Relaxed structures from a DFT study of rutile TiO2 with 1 Al for Ti and 1 Ta for Ti in 8 formula units; lowest arrangement found, (110) film at +2% biaxial strain

They can include metastable forms, forms that only their symmetry keeps from distorting, and reference structures, such as a clean host or a free molecule. Many lattices were held, and may come from another functional. Learned potentials proposed many of the starting structures, and made any amorphous part.

A crystal, started in the rutile structure (1 Al, 16 O, 1 Ta and 6 Ti atoms), relaxed in PBEsol while clamped as a (110) film:
24
Lattice="4.5379 4.5331 -0.003 4.6939 -4.6939 0 -4.6145 0.0818 -6.0145" pbc="T T T"
O 1.46 -3.219 -5.985
O 3.223 -1.452 -5.975
Ti 0.134 -0.012 -5.989
Ti 2.31 2.385 -4.597
Ti 2.454 -2.463 -4.521
O 0.89 -0.878 -4.502
O -0.918 0.927 -4.494
O 3.685 0.869 -4.51
O 0.852 3.698 -4.478
Ta 4.607 -0.074 -3.051
O 1.462 -3.191 -2.956
O 3.196 -1.455 -2.954
Ti 0.085 -0.025 -3.011
O 1.376 1.394 -2.981
O 3.138 3.158 -3.003
O 3.752 -3.755 -1.492
Al 2.318 -2.315 -1.503
O 5.52 -0.972 -1.48
O 0.883 -0.888 -1.493
O 3.68 0.87 -1.491
Ti 2.314 2.199 -1.53
Ti 4.603 -4.625 -0.143
O 3.204 -1.442 -0.034
O 5.993 1.333 -0.029

A crystal, started in the rutile structure (1 Al, 16 O, 1 Ta and 6 Ti atoms), relaxed in r2SCAN+rVV10 while clamped as a (110) film:
24
Lattice="4.5264 4.5245 -0.0008 4.6844 -4.6844 0 -4.6044 0.0809 -6.0316" pbc="T T T"
O 1.461 -3.213 -6.004
O 3.222 -1.449 -5.997
Ti 0.109 -0.025 -5.986
Ti 2.256 2.376 -4.618
Ti 2.456 -2.448 -4.531
O 0.898 -0.883 -4.516
O -0.912 0.924 -4.518
O 3.679 0.863 -4.523
O 0.845 3.698 -4.491
O 1.47 -3.189 -2.96
O 3.2 -1.46 -2.96
Ti 0.081 -0.05 -2.995
Ta 4.582 -0.048 -3.036
O 1.374 1.396 -3
O 3.134 3.157 -3.015
O 3.753 -3.749 -1.496
Al 2.328 -2.319 -1.507
O 5.516 -0.977 -1.486
O 0.895 -0.892 -1.502
O 3.671 0.869 -1.503
Ti 2.279 2.224 -1.539
Ti 4.599 -4.61 -0.124
O 3.202 -1.442 -0.039
O 5.983 1.33 -0.037

A crystal, started in the rutile structure (1 Al, 16 O, 1 Ta and 6 Ti atoms), relaxed in LDA while clamped as a (110) film:
24
Lattice="4.4982 4.4959 -0.0008 4.6554 -4.6554 0 -4.5754 0.0812 -5.9741" pbc="T T T"
O 1.45 -3.19 -5.943
O 3.201 -1.437 -5.937
Ti 0.098 -0.031 -5.933
Ti 2.251 2.335 -4.568
Ti 2.427 -2.42 -4.49
O 0.895 -0.881 -4.468
O -0.906 0.918 -4.467
O 3.652 0.864 -4.482
O 0.842 3.672 -4.458
Ta 4.563 -0.058 -3.018
Ti 0.063 -0.028 -2.983
O 1.368 1.389 -2.974
O 3.116 3.137 -2.981
O 1.459 -3.165 -2.934
O 3.175 -1.447 -2.934
O 3.73 -3.723 -1.488
Al 2.31 -2.3 -1.49
O 5.484 -0.974 -1.468
O 0.889 -0.883 -1.483
O 3.649 0.863 -1.477
Ti 2.281 2.21 -1.522
Ti 4.588 -4.591 -0.133
O 3.188 -1.43 -0.033
O 5.943 1.319 -0.028
